Relaxed surfaces of KSe4Ta6C24Hf20 (P2/m)

Miller indices refer to the conventional cell with roughly a = 5.7 Å, b = 3.3 Å, c = 40.3 Å, beta = 90.0°. A slab's termination, or an adsorbate's site, needn't be the most stable one. Unless it was free, the lattice is the bulk crystal's, which may come from another functional.

A (001) slab with O added as an adsorbate (48 C, 40 Hf, 2 K, 1 O, 8 Se and 12 Ta atoms), relaxed in r2SCAN with the first 105 atoms held:
111
Lattice="6.5512 0 0 3.2701 5.6767 0 0 0 56.0849" pbc="T T F"
K 9.787 5.657 6.793
Se 3.238 1.871 9.124
Se 6.513 1.894 9.166
Se 4.892 4.698 9.166
Se 8.129 4.698 9.166
Ta 3.24 0.002 10.943
Ta 1.619 2.807 10.943
Ta 4.856 2.806 10.943
Ta 9.785 5.656 10.94
C 3.238 1.872 12.129
C 6.514 1.874 12.113
C 4.875 4.709 12.113
C 8.147 4.709 12.114
Hf 1.601 0.926 13.49
Hf 4.877 0.925 13.489
Hf 3.236 3.764 13.489
Hf 6.512 3.764 13.482
C 4.876 2.818 14.827
C 8.151 2.818 14.826
C 6.51 5.656 14.826
C 9.786 5.656 14.826
Hf 3.239 1.872 16.131
Hf 6.513 1.872 16.129
Hf 4.873 4.709 16.129
Hf 8.149 4.71 16.131
C 1.599 0.924 17.507
C 4.881 0.928 17.512
C 3.24 3.766 17.512
C 6.51 3.763 17.507
Hf 4.88 2.82 18.804
Hf 8.15 2.817 18.796
Hf 6.509 5.656 18.796
Hf 9.79 5.659 18.803
C 3.208 1.854 20.184
C 6.545 1.89 20.2
C 4.905 4.728 20.2
C 8.119 4.693 20.184
Ta 1.609 0.93 21.462
Hf 4.881 0.928 21.465
Hf 3.241 3.766 21.465
Ta 6.52 3.769 21.462
C 0 0 22.769
C 4.91 2.838 22.769
C 8.131 2.806 22.75
C 6.49 5.645 22.75
Hf 3.243 1.875 24.12
Hf 6.522 1.877 24.125
Hf 4.882 4.715 24.125
Hf 8.154 4.713 24.12
C 1.612 0.932 25.45
C 4.882 0.929 25.446
C 3.242 3.767 25.446
C 6.522 3.77 25.45
Hf 4.883 2.823 26.792
Hf 8.159 2.823 26.792
Hf 6.518 5.661 26.792
Hf 9.794 5.661 26.792
C 3.244 1.875 28.135
C 6.525 1.878 28.139
C 4.884 4.716 28.139
C 8.155 4.713 28.135
Hf 1.613 0.932 29.465
Hf 4.885 0.93 29.46
Hf 3.244 3.768 29.46
Hf 6.523 3.77 29.465
C 3.276 0 30.834
C 1.636 2.839 30.834
C 4.856 2.807 30.816
C 9.767 5.645 30.816
Ta 3.247 1.877 32.123
Hf 6.526 1.879 32.119
Hf 4.885 4.717 32.119
Ta 8.157 4.715 32.122
C 4.862 0.917 33.385
C 1.648 0.953 33.401
C 3.221 3.755 33.385
C 6.559 3.791 33.401
Hf 4.887 2.825 34.781
Hf 8.168 2.828 34.788
Hf 6.527 5.666 34.788
Hf 9.798 5.663 34.781
C 3.257 1.882 36.077
C 6.527 1.879 36.073
C 4.886 4.717 36.073
C 8.167 4.721 36.078
Hf 1.617 0.934 37.454
Hf 4.894 0.935 37.456
Hf 3.253 3.774 37.456
Hf 6.528 3.773 37.454
C 4.891 2.827 38.759
C 8.167 2.827 38.759
C 6.526 5.665 38.759
C 9.802 5.665 38.758
Hf 3.255 1.881 40.095
Hf 6.53 1.881 40.096
Hf 4.89 4.719 40.096
Hf 8.165 4.719 40.103
C 1.618 0.935 41.456
C 4.893 0.933 41.472
C 3.251 3.774 41.472
C 6.53 3.774 41.471
Ta 0 0 42.642
Ta 3.237 0 42.642
Ta 1.616 2.805 42.642
Ta 4.892 2.828 42.645
Se 4.894 0.923 44.331
Se 3.232 3.777 44.422
Se 6.55 3.777 44.422
Se 1.618 0.936 44.464
O 4.893 0.933 46.034
K 4.891 3.241 46.976

A (001) slab with O added as an adsorbate (48 C, 40 Hf, 2 K, 1 O, 8 Se and 12 Ta atoms), relaxed in r2SCAN with the first 105 atoms held:
111
Lattice="6.5512 0 0 3.2701 5.6767 0 0 0 56.0849" pbc="T T F"
K 9.787 5.657 6.793
Se 3.238 1.871 9.124
Se 6.513 1.894 9.166
Se 4.892 4.698 9.166
Se 8.129 4.698 9.166
Ta 3.24 0.002 10.943
Ta 1.619 2.807 10.943
Ta 4.856 2.806 10.943
Ta 9.785 5.656 10.94
C 3.238 1.872 12.129
C 6.514 1.874 12.113
C 4.875 4.709 12.113
C 8.147 4.709 12.114
Hf 1.601 0.926 13.49
Hf 4.877 0.925 13.489
Hf 3.236 3.764 13.489
Hf 6.512 3.764 13.482
C 4.876 2.818 14.827
C 8.151 2.818 14.826
C 6.51 5.656 14.826
C 9.786 5.656 14.826
Hf 3.239 1.872 16.131
Hf 6.513 1.872 16.129
Hf 4.873 4.709 16.129
Hf 8.149 4.71 16.131
C 1.599 0.924 17.507
C 4.881 0.928 17.512
C 3.24 3.766 17.512
C 6.51 3.763 17.507
Hf 4.88 2.82 18.804
Hf 8.15 2.817 18.796
Hf 6.509 5.656 18.796
Hf 9.79 5.659 18.803
C 3.208 1.854 20.184
C 6.545 1.89 20.2
C 4.905 4.728 20.2
C 8.119 4.693 20.184
Ta 1.609 0.93 21.462
Hf 4.881 0.928 21.465
Hf 3.241 3.766 21.465
Ta 6.52 3.769 21.462
C 0 0 22.769
C 4.91 2.838 22.769
C 8.131 2.806 22.75
C 6.49 5.645 22.75
Hf 3.243 1.875 24.12
Hf 6.522 1.877 24.125
Hf 4.882 4.715 24.125
Hf 8.154 4.713 24.12
C 1.612 0.932 25.45
C 4.882 0.929 25.446
C 3.242 3.767 25.446
C 6.522 3.77 25.45
Hf 4.883 2.823 26.792
Hf 8.159 2.823 26.792
Hf 6.518 5.661 26.792
Hf 9.794 5.661 26.792
C 3.244 1.875 28.135
C 6.525 1.878 28.139
C 4.884 4.716 28.139
C 8.155 4.713 28.135
Hf 1.613 0.932 29.465
Hf 4.885 0.93 29.46
Hf 3.244 3.768 29.46
Hf 6.523 3.77 29.465
C 3.276 0 30.834
C 1.636 2.839 30.834
C 4.856 2.807 30.816
C 9.767 5.645 30.816
Ta 3.247 1.877 32.123
Hf 6.526 1.879 32.119
Hf 4.885 4.717 32.119
Ta 8.157 4.715 32.122
C 4.862 0.917 33.385
C 1.648 0.953 33.401
C 3.221 3.755 33.385
C 6.559 3.791 33.401
Hf 4.887 2.825 34.781
Hf 8.168 2.828 34.788
Hf 6.527 5.666 34.788
Hf 9.798 5.663 34.781
C 3.257 1.882 36.077
C 6.527 1.879 36.073
C 4.886 4.717 36.073
C 8.167 4.721 36.078
Hf 1.617 0.934 37.454
Hf 4.894 0.935 37.456
Hf 3.253 3.774 37.456
Hf 6.528 3.773 37.454
C 4.891 2.827 38.759
C 8.167 2.827 38.759
C 6.526 5.665 38.759
C 9.802 5.665 38.758
Hf 3.255 1.881 40.095
Hf 6.53 1.881 40.096
Hf 4.89 4.719 40.096
Hf 8.165 4.719 40.103
C 1.618 0.935 41.456
C 4.893 0.933 41.472
C 3.251 3.774 41.472
C 6.53 3.774 41.471
Ta 0 0 42.642
Ta 3.237 0 42.642
Ta 1.616 2.805 42.642
Ta 4.892 2.828 42.645
Se 1.619 0.936 44.375
Se 4.894 0.919 44.425
Se 3.239 3.782 44.425
Se 6.543 3.782 44.425
O 1.62 0.937 46.072
K 4.89 2.826 46.868

A (001) slab (48 C, 40 Hf, 2 K, 8 Se and 12 Ta atoms), relaxed in r2SCAN with the first 105 atoms held:
110
Lattice="6.5512 0 0 3.2701 5.6767 0 0 0 56.0849" pbc="T T F"
K 9.787 5.657 6.793
Se 3.238 1.871 9.124
Se 6.513 1.894 9.166
Se 4.892 4.698 9.166
Se 8.129 4.698 9.166
Ta 3.24 0.002 10.943
Ta 1.619 2.807 10.943
Ta 4.856 2.806 10.943
Ta 9.785 5.656 10.94
C 3.238 1.872 12.129
C 6.514 1.874 12.113
C 4.875 4.709 12.113
C 8.147 4.709 12.114
Hf 1.601 0.926 13.49
Hf 4.877 0.925 13.489
Hf 3.236 3.764 13.489
Hf 6.512 3.764 13.482
C 4.876 2.818 14.827
C 8.151 2.818 14.826
C 6.51 5.656 14.826
C 9.786 5.656 14.826
Hf 3.239 1.872 16.131
Hf 6.513 1.872 16.129
Hf 4.873 4.709 16.129
Hf 8.149 4.71 16.131
C 1.599 0.924 17.507
C 4.881 0.928 17.512
C 3.24 3.766 17.512
C 6.51 3.763 17.507
Hf 4.88 2.82 18.804
Hf 8.15 2.817 18.796
Hf 6.509 5.656 18.796
Hf 9.79 5.659 18.803
C 3.208 1.854 20.184
C 6.545 1.89 20.2
C 4.905 4.728 20.2
C 8.119 4.693 20.184
Ta 1.609 0.93 21.462
Hf 4.881 0.928 21.465
Hf 3.241 3.766 21.465
Ta 6.52 3.769 21.462
C 0 0 22.769
C 4.91 2.838 22.769
C 8.131 2.806 22.75
C 6.49 5.645 22.75
Hf 3.243 1.875 24.12
Hf 6.522 1.877 24.125
Hf 4.882 4.715 24.125
Hf 8.154 4.713 24.12
C 1.612 0.932 25.45
C 4.882 0.929 25.446
C 3.242 3.767 25.446
C 6.522 3.77 25.45
Hf 4.883 2.823 26.792
Hf 8.159 2.823 26.792
Hf 6.518 5.661 26.792
Hf 9.794 5.661 26.792
C 3.244 1.875 28.135
C 6.525 1.878 28.139
C 4.884 4.716 28.139
C 8.155 4.713 28.135
Hf 1.613 0.932 29.465
Hf 4.885 0.93 29.46
Hf 3.244 3.768 29.46
Hf 6.523 3.77 29.465
C 3.276 0 30.834
C 1.636 2.839 30.834
C 4.856 2.807 30.816
C 9.767 5.645 30.816
Ta 3.247 1.877 32.123
Hf 6.526 1.879 32.119
Hf 4.885 4.717 32.119
Ta 8.157 4.715 32.122
C 4.862 0.917 33.385
C 1.648 0.953 33.401
C 3.221 3.755 33.385
C 6.559 3.791 33.401
Hf 4.887 2.825 34.781
Hf 8.168 2.828 34.788
Hf 6.527 5.666 34.788
Hf 9.798 5.663 34.781
C 3.257 1.882 36.077
C 6.527 1.879 36.073
C 4.886 4.717 36.073
C 8.167 4.721 36.078
Hf 1.617 0.934 37.454
Hf 4.894 0.935 37.456
Hf 3.253 3.774 37.456
Hf 6.528 3.773 37.454
C 4.891 2.827 38.759
C 8.167 2.827 38.759
C 6.526 5.665 38.759
C 9.802 5.665 38.758
Hf 3.255 1.881 40.095
Hf 6.53 1.881 40.096
Hf 4.89 4.719 40.096
Hf 8.165 4.719 40.103
C 1.618 0.935 41.456
C 4.893 0.933 41.472
C 3.251 3.774 41.472
C 6.53 3.774 41.471
Ta 0 0 42.642
Ta 3.237 0 42.642
Ta 1.616 2.805 42.642
Ta 4.892 2.828 42.645
Se 4.894 0.914 44.419
Se 3.234 3.785 44.418
Se 6.548 3.785 44.418
Se 1.618 0.935 44.46
K 4.89 2.83 46.794
